Relaxed surfaces of ZnSnGa2As4 (I-42m)

Miller indices refer to the conventional cell with roughly a = 5.8 Å, c = 11.5 Å. A slab's termination, or an adsorbate's site, needn't be the most stable one. Unless it was free, the lattice is the bulk crystal's, which may come from another functional.

A (110) slab (12 As, 6 Ga, 3 Sn and 3 Zn atoms), relaxed in r2SCAN+rVV10 with the first 8 atoms held:
24
Lattice="7.0476 0 0 -2.3772 6.6345 0 0 0 24.5238" pbc="T T F"
As 3.555 2.458 11.197
Ga 3.524 0 11.299
Ga -1.189 3.317 11.299
As -1.157 5.776 11.401
Zn 0 0 13.327
As -0.111 2.434 13.327
Sn 2.335 3.317 13.327
As 2.341 5.918 13.327
As 3.43 2.546 6.934
As -1.265 5.852 7.019
Ga 3.239 0.28 7.702
Ga 5.5 3.491 7.702
Zn 2.452 3.235 9.11
Sn 7.03 0.013 9.249
As 0.062 2.614 9.291
As 2.23 5.695 9.291
As -1.113 5.745 15.266
Ga -1.163 3.278 15.407
Ga 1.192 6.623 15.407
As 3.562 2.454 15.459
Zn 2 3.553 16.926
Sn 6.735 0.22 16.967
As -0.158 2.688 17.582
As 2.087 5.877 17.582

A (102) slab (24 As, 12 Ga, 6 Sn and 6 Zn atoms), relaxed in r2SCAN+rVV10:
48
Lattice="5.7371 0 0 0 16.2635 0 0 0 24.6195" pbc="T T F"
As 4.244 1.934 6.913
As 4.325 10.161 6.937
As 4.172 14.265 6.977
As 4.149 6.202 7.066
Zn 5.387 12.267 7.604
Sn 5.433 4.041 7.681
Ga 5.445 8.181 7.734
Ga 5.411 16.188 7.674
Zn 3.014 2.046 9.097
Ga 3.013 14.236 9.123
As 1.615 0.031 9.152
Ga 2.939 6.118 9.246
Sn 2.979 10.237 9.165
As 1.441 12.336 9.235
As 1.492 8.088 9.35
As 1.613 4.05 9.401
As 4.312 2.146 11.212
As 4.467 6.145 11.194
As 4.313 14.177 11.248
Sn 0.104 0.027 11.297
As 4.439 10.198 11.347
Ga 0.099 12.23 11.307
Ga 0.077 4.089 11.37
Zn 0.083 8.188 11.362
Ga 2.946 2.092 13.25
Sn 2.973 6.154 13.322
Ga 2.968 10.214 13.312
As 1.571 12.247 13.272
Zn 2.952 14.257 13.257
As 1.599 0.036 13.425
As 1.443 4.035 13.407
As 1.444 8.267 13.371
As 4.481 2.131 15.218
As 4.36 14.356 15.27
Ga 0.07 0.062 15.374
As 4.31 10.108 15.384
Zn 0.146 4.135 15.523
As 4.484 6.15 15.468
Ga 0.144 8.208 15.497
Sn 0.11 12.208 15.454
Sn 2.564 2.14 16.939
Ga 2.542 6.257 16.945
Ga 2.577 14.263 16.886
Zn 2.519 10.177 17.015
As 1.304 8.18 17.643
As 1.281 16.242 17.554
As 1.376 4.247 17.706
As 1.456 12.283 17.682

A (103) slab (32 As, 16 Ga, 8 Sn and 8 Zn atoms), relaxed in r2SCAN+rVV10:
64
Lattice="5.7371 0 0 0 20.7141 0 0 0 27.049" pbc="T T F"
As 4.136 5.3 7.291
Sn 4.977 2.801 7.577
As 4.145 9.245 7.998
As 2.215 14.815 7.973
As 1.579 19.217 8.023
Ga 5.323 7.13 8.356
Ga 2.781 17.132 8.591
Zn 2.672 0.487 8.922
As 1.513 2.706 8.982
Zn 5.184 11.163 9.023
As 4.088 13.462 9.178
Ga 2.853 4.783 9.332
Ga 0.284 14.977 9.657
As 1.393 6.718 9.9
As 4.62 16.974 10.114
Sn 2.797 8.909 10.21
Sn 0.24 19.159 10.273
As 4.371 0.483 10.661
As 1.278 11.021 10.71
Ga 0.095 2.441 11.009
As 4.392 4.456 11.266
Ga 2.909 12.852 11.252
As 1.562 14.801 11.718
Zn 5.677 6.455 11.86
Zn 3.049 16.729 12.018
As 4.3 8.429 12.337
As 1.686 18.724 12.412
Ga 3.044 0.026 12.711
Ga 5.734 10.388 12.746
As 1.464 1.925 12.982
As 4.233 12.272 13.226
Sn 2.879 4.066 13.33
Sn 0.011 14.351 13.719
As 1.365 6.145 13.823
As 4.333 16.492 14.067
Ga 2.866 8.028 14.303
Ga 0.176 18.391 14.338
As 4.554 20.407 14.637
As 1.431 9.988 14.712
Zn 0.18 1.687 15.031
Zn 2.809 11.961 15.189
As 4.431 3.616 15.331
Ga 0.041 5.564 15.797
As 1.524 13.96 15.783
Ga 2.964 15.976 16.04
As 4.146 7.395 16.339
As 1.503 17.933 16.388
Sn 5.665 9.507 16.839
Sn 3.108 19.972 16.776
As 1.752 1.442 16.935
As 4.262 11.698 17.149
Ga 3.152 3.439 17.392
Ga 5.721 13.634 17.717
As 1.22 4.955 17.871
Zn 2.315 7.253 18.026
As 4.382 15.711 18.067
Zn 5.541 17.929 18.127
Ga 5.65 1.284 18.458
Ga 2.454 11.286 18.693
As 4.448 19.914 19.026
As 5.084 3.601 19.076
As 1.276 9.171 19.051
Sn 2.109 15.615 19.472
As 1.267 13.116 19.758

A (211) slab (20 As, 10 Ga, 5 Sn and 5 Zn atoms), relaxed in r2SCAN+rVV10 with the first 15 atoms held:
40
Lattice="7.0476 0 0 0.042 10.7469 0 0 0 26.5946" pbc="T T F"
As 2.383 2.204 11.167
Ga 3.566 8.45 11.523
As 1.262 9.207 11.941
Sn 2.377 4.612 12.149
As 6.978 5.43 12.482
Ga 1.189 0.775 12.775
As 5.933 1.609 13.005
Zn 0.042 7.684 13.401
As 4.76 8.347 13.671
Ga 5.901 3.847 14.027
As 3.598 4.604 14.446
Sn 4.712 0.009 14.653
As 2.266 0.827 14.987
Ga 3.566 6.918 15.279
As 1.262 7.752 15.509
As 2.113 3.866 7.269
As 1.065 0.069 7.781
Sn 4.198 2.53 7.772
Ga 3.383 0.028 8.311
As 6.941 6.823 8.401
Zn 2.056 5.81 8.699
Ga 1.171 2.277 8.952
As 5.991 3.164 9.485
Sn 0.204 9.111 9.552
As 4.798 9.97 10.076
Ga 5.983 5.523 10.219
As 3.621 6.224 10.486
Zn 4.735 1.554 10.908
Zn 2.492 3.042 16.049
As 0.111 3.756 16.194
Ga 1.292 9.919 16.66
As 5.885 0.075 17.018
Sn 0.174 6.182 17.207
Ga 5.454 2.497 17.381
As 4.806 7.054 17.42
Zn 4.25 9.348 18.016
As 3.378 3.069 18.394
Ga 3.322 5.483 18.45
As 2.058 9.343 18.958
As 1.531 6.9 19.365
